Relaxed structures from a DFT study of a free-standing (100) film of 3 cation layers cut from anatase (I41/amd) TiO2; bare

They can include metastable forms, forms that only their symmetry keeps from distorting, and reference structures, such as a clean host or a free molecule. Many lattices were held, and may come from another functional. Learned potentials proposed many of the starting structures, and made any amorphous part.

A film (12 O and 6 Ti atoms), relaxed in r2SCAN+rVV10:
18
Lattice="3.7747 0 0 0 9.5298 0 0 0 18.4" pbc="T T F"
O 1.887 0.25 7.01
O 3.774 1.95 7.008
Ti 1.886 2.327 7.384
O 1.887 4.106 7.394
O 3.774 7.623 7.41
Ti 3.774 9.405 7.388
O 1.886 2.327 9.2
Ti 1.887 4.673 9.2
O 3.774 5.082 9.2
O 1.887 6.618 9.199
Ti 3.774 7.024 9.198
O 0 9.445 9.198
Ti 1.887 2.327 11.017
O 1.887 4.106 11.006
O 3.774 7.623 10.987
Ti 0 9.405 11.008
O 1.887 0.25 11.387
O 3.774 1.95 11.392

A film (12 O and 6 Ti atoms), relaxed in r2SCAN+rVV10:
18
Lattice="3.7747 0 0 0 9.5298 0 0 0 18.5" pbc="T T F"
O 1.887 0.412 7.006
O 3.774 2.117 7.09
Ti 3.774 0.043 7.403
O 3.773 7.813 7.386
Ti 1.886 2.439 7.499
O 1.887 4.236 7.617
O 0 9.488 9.25
O 1.887 2.108 9.254
Ti 1.886 5.07 9.253
O 3.774 5.44 9.253
O 1.886 7.002 9.251
Ti 3.774 7.366 9.251
O 1.887 4.237 10.888
Ti 1.887 2.439 11.009
Ti 0 0.044 11.096
O 3.774 7.814 11.116
O 3.774 2.117 11.419
O 1.887 0.411 11.494

A bulk crystal (TiO2), relaxed in r2SCAN+rVV10 with the lattice free:
{"group": "Pbcn", "cell": {"a": 4.535, "b": 5.497, "c": 4.885}, "sites": [["O", "8d", 0.2293, 0.1175, 0.9193], ["Ti", "4c", 0, 0.1756, 0.25]]}

A bulk crystal (TiO2), relaxed in r2SCAN+rVV10 with the lattice free:
{"group": "Pbca", "cell": {"a": 5.123, "b": 9.167, "c": 5.441}, "sites": [["O", "8c", 0.0356, 0.7305, 0.8895], ["O", "8c", 0.1836, 0.5099, 0.6494], ["Ti", "8c", 0.1385, 0.129, 0.9051]]}
